Relaxed surfaces of Hf10C8S4Cu (P2/m)

Miller indices refer to the conventional cell with roughly a = 5.8 Å, b = 3.3 Å, c = 16.9 Å, beta = 96.6°. A slab's termination, or an adsorbate's site, needn't be the most stable one. Unless it was free, the lattice is the bulk crystal's, which may come from another functional.

A (102) slab (16 C, 2 Cu, 20 Hf and 8 S atoms), relaxed in r2SCAN with the first 23 atoms held:
46
Lattice="3.3459 0 0 0 21.4746 0 0 0 22.8429" pbc="T T F"
S 1.673 4.813 9.774
Hf 0 2.897 10.043
C 1.673 1.343 10.061
C 1.673 19.521 10.216
Hf 0 21.125 10.17
Hf 0 17.875 10.293
Hf 0 14.624 10.416
C 1.673 16.228 10.369
Hf 0 11.378 10.543
C 1.673 12.932 10.525
S 1.673 9.462 10.812
S 0 6.594 12.031
C 0 3.147 12.322
Hf 1.673 4.727 12.312
Hf 1.673 1.458 12.438
C 0 21.32 12.483
Cu 0 8.937 12.558
C 0 18.029 12.634
Hf 1.673 19.675 12.558
Hf 1.673 16.417 12.679
Hf 1.673 13.148 12.805
C 0 14.728 12.795
S 0 11.281 13.086
S 0 2.854 7.386
S 0 7.873 7.663
Hf 1.673 1.037 7.843
C 0 20.974 7.852
C 0 17.726 7.985
Hf 1.673 19.353 8.013
C 0 14.452 8.133
Hf 1.673 16.133 8.146
Hf 1.673 9.625 8.326
C 0 11.178 8.307
Hf 1.673 12.891 8.275
Cu 0 5.935 8.679
C 1.673 4.901 14.531
Hf 0 6.482 14.498
Hf 0 3.199 14.57
C 1.673 1.631 14.714
S 1.673 8.326 14.69
Hf 0 21.422 14.703
Hf 0 18.197 14.837
C 1.673 19.829 14.866
Hf 0 15.034 15.007
C 1.673 16.586 14.993
S 1.673 13.238 15.46

A (102) slab (16 C, 2 Cu, 20 Hf and 8 S atoms), relaxed in r2SCAN with the first 23 atoms held:
46
Lattice="3.3459 0 0 0 21.4746 0 0 0 22.8429" pbc="T T F"
S 1.673 13.238 6.133
Hf 0 15.034 6.586
C 1.673 16.586 6.6
C 1.673 19.829 6.727
Hf 0 18.197 6.756
C 1.673 1.631 6.879
S 1.673 8.326 6.903
Hf 0 21.422 6.89
Hf 0 3.199 7.023
C 1.673 4.901 7.062
Hf 0 6.482 7.095
S 0 11.281 8.507
Hf 1.673 13.148 8.788
C 0 14.728 8.798
Hf 1.673 16.417 8.914
Cu 0 8.937 9.034
C 0 18.029 8.959
Hf 1.673 19.675 9.034
C 0 21.32 9.11
Hf 1.673 1.458 9.155
C 0 3.147 9.271
Hf 1.673 4.727 9.281
S 0 6.594 9.562
S 1.673 9.385 10.929
Hf 0 11.372 11.034
C 1.673 12.936 11.055
Hf 0 14.657 11.11
C 1.673 16.245 11.192
Hf 0 17.898 11.231
C 1.673 19.53 11.332
Hf 0 21.13 11.384
C 1.673 1.365 11.557
Hf 0 2.905 11.637
S 1.673 4.869 11.888
Cu 0 6.051 12.934
C 0 11.23 13.302
Hf 1.673 12.931 13.291
Hf 1.673 9.683 13.363
C 0 14.486 13.419
Hf 1.673 16.151 13.405
Hf 1.673 19.346 13.54
C 0 17.735 13.566
C 0 20.955 13.723
Hf 1.673 1.005 13.76
S 0 7.933 14.06
S 0 2.82 14.249

A (102) slab with F added as an adsorbate (32 C, 4 Cu, 1 F, 40 Hf and 16 S atoms), relaxed in r2SCAN with the first 46 atoms held:
93
Lattice="6.6918 0 0 0 21.4746 0 0 0 22.8429" pbc="T T F"
S 1.673 13.238 6.133
S 5.019 13.238 6.133
Hf 0 15.034 6.586
Hf 3.346 15.034 6.586
C 1.673 16.586 6.6
C 5.019 16.586 6.6
C 1.673 19.829 6.727
C 5.019 19.829 6.727
Hf 0 18.197 6.756
Hf 3.346 18.197 6.756
C 1.673 1.631 6.879
C 5.019 1.631 6.879
S 1.673 8.326 6.903
S 5.019 8.326 6.903
Hf 0 21.422 6.89
Hf 3.346 21.422 6.89
Hf 0 3.199 7.023
Hf 3.346 3.199 7.023
C 1.673 4.901 7.062
C 5.019 4.901 7.062
Hf 0 6.482 7.095
Hf 3.346 6.482 7.095
S 0 11.281 8.507
S 3.346 11.281 8.507
Hf 1.673 13.148 8.788
Hf 5.019 13.148 8.788
C 0 14.728 8.798
C 3.346 14.728 8.798
Hf 1.673 16.417 8.914
Hf 5.019 16.417 8.914
Cu 0 8.937 9.034
Cu 3.346 8.937 9.034
C 0 18.029 8.959
C 3.346 18.029 8.959
Hf 1.673 19.675 9.034
Hf 5.019 19.675 9.034
C 0 21.32 9.11
C 3.346 21.32 9.11
Hf 1.673 1.458 9.155
Hf 5.019 1.458 9.155
C 0 3.147 9.271
C 3.346 3.147 9.271
Hf 1.673 4.727 9.281
Hf 5.019 4.727 9.281
S 0 6.594 9.562
S 3.346 6.594 9.562
S 1.673 9.396 10.939
S 5.019 9.404 10.894
C 1.673 12.943 11.014
Hf 0.024 11.397 11.062
Hf 3.322 11.397 11.062
C 5.019 12.949 11.067
Hf 0.017 14.638 11.136
Hf 3.329 14.638 11.136
C 1.673 16.241 11.201
C 5.019 16.25 11.191
Hf 3.348 17.897 11.237
Hf 6.69 17.897 11.237
C 1.673 19.53 11.332
C 5.019 19.53 11.334
Hf 0 21.135 11.386
Hf 3.346 21.135 11.386
C 1.673 1.362 11.558
C 5.019 1.362 11.558
Hf 0 2.906 11.638
Hf 3.346 2.906 11.638
S 1.673 4.864 11.888
S 5.019 4.864 11.886
Cu 3.349 6.025 12.933
Cu 6.689 6.025 12.933
Hf 5.019 9.681 13.34
C 3.37 11.205 13.29
C 6.667 11.205 13.29
Hf 5.019 12.932 13.314
Hf 1.673 9.674 13.378
C 3.366 14.506 13.409
C 6.671 14.506 13.409
Hf 5.019 16.145 13.411
Hf 1.673 16.164 13.42
Hf 5.019 19.348 13.545
Hf 1.673 19.351 13.542
Hf 1.673 12.922 13.591
C 0.003 17.739 13.561
C 3.343 17.739 13.561
C 0 20.955 13.725
C 3.346 20.955 13.725
Hf 1.673 1.007 13.763
Hf 5.019 1.006 13.762
S 0.002 7.912 14.039
S 3.344 7.912 14.039
S 0 2.82 14.25
S 3.346 2.82 14.25
F 1.673 12.739 15.512

A (102) slab with F added as an adsorbate (32 C, 4 Cu, 1 F, 40 Hf and 16 S atoms), relaxed in r2SCAN with the first 46 atoms held:
93
Lattice="6.6918 0 0 0 21.4746 0 0 0 22.8429" pbc="T T F"
S 1.673 13.238 6.133
S 5.019 13.238 6.133
Hf 0 15.034 6.586
Hf 3.346 15.034 6.586
C 1.673 16.586 6.6
C 5.019 16.586 6.6
C 1.673 19.829 6.727
C 5.019 19.829 6.727
Hf 0 18.197 6.756
Hf 3.346 18.197 6.756
C 1.673 1.631 6.879
C 5.019 1.631 6.879
S 1.673 8.326 6.903
S 5.019 8.326 6.903
Hf 0 21.422 6.89
Hf 3.346 21.422 6.89
Hf 0 3.199 7.023
Hf 3.346 3.199 7.023
C 1.673 4.901 7.062
C 5.019 4.901 7.062
Hf 0 6.482 7.095
Hf 3.346 6.482 7.095
S 0 11.281 8.507
S 3.346 11.281 8.507
Hf 1.673 13.148 8.788
Hf 5.019 13.148 8.788
C 0 14.728 8.798
C 3.346 14.728 8.798
Hf 1.673 16.417 8.914
Hf 5.019 16.417 8.914
Cu 0 8.937 9.034
Cu 3.346 8.937 9.034
C 0 18.029 8.959
C 3.346 18.029 8.959
Hf 1.673 19.675 9.034
Hf 5.019 19.675 9.034
C 0 21.32 9.11
C 3.346 21.32 9.11
Hf 1.673 1.458 9.155
Hf 5.019 1.458 9.155
C 0 3.147 9.271
C 3.346 3.147 9.271
Hf 1.673 4.727 9.281
Hf 5.019 4.727 9.281
S 0 6.594 9.562
S 3.346 6.594 9.562
S 5.019 9.37 10.845
Hf 0.037 11.349 11.043
Hf 3.309 11.349 11.043
C 5.019 12.96 11.034
S 1.673 9.4 11.062
C 1.673 12.943 11.058
Hf 0.005 14.638 11.125
Hf 3.341 14.638 11.125
C 1.673 16.242 11.198
C 5.019 16.245 11.198
Hf 3.347 17.896 11.238
Hf 6.691 17.896 11.238
C 1.673 19.529 11.335
C 5.019 19.529 11.334
Hf 0 21.134 11.387
Hf 3.346 21.134 11.387
C 1.673 1.366 11.559
C 5.019 1.365 11.561
Hf 0 2.912 11.643
Hf 3.346 2.912 11.643
S 1.673 4.875 11.895
S 5.019 4.882 11.9
Cu 0.012 6.119 12.904
Cu 3.334 6.119 12.904
C 3.47 11.236 13.2
C 6.568 11.236 13.2
Hf 5.019 9.668 13.286
Hf 5.019 12.889 13.259
Hf 1.673 12.926 13.434
C 0.018 14.487 13.422
C 3.328 14.487 13.422
Hf 5.019 16.14 13.415
Hf 1.673 16.153 13.418
Hf 1.673 19.348 13.543
Hf 5.019 19.343 13.545
Hf 1.673 9.854 13.639
C 3.348 17.731 13.565
C 6.69 17.731 13.565
C 0 20.95 13.726
C 3.346 20.95 13.726
Hf 1.673 1.003 13.763
Hf 5.019 1.003 13.763
S 0.027 7.975 14.078
S 3.318 7.975 14.078
S 0 2.816 14.252
S 3.346 2.816 14.252
F 1.673 11.464 15.077
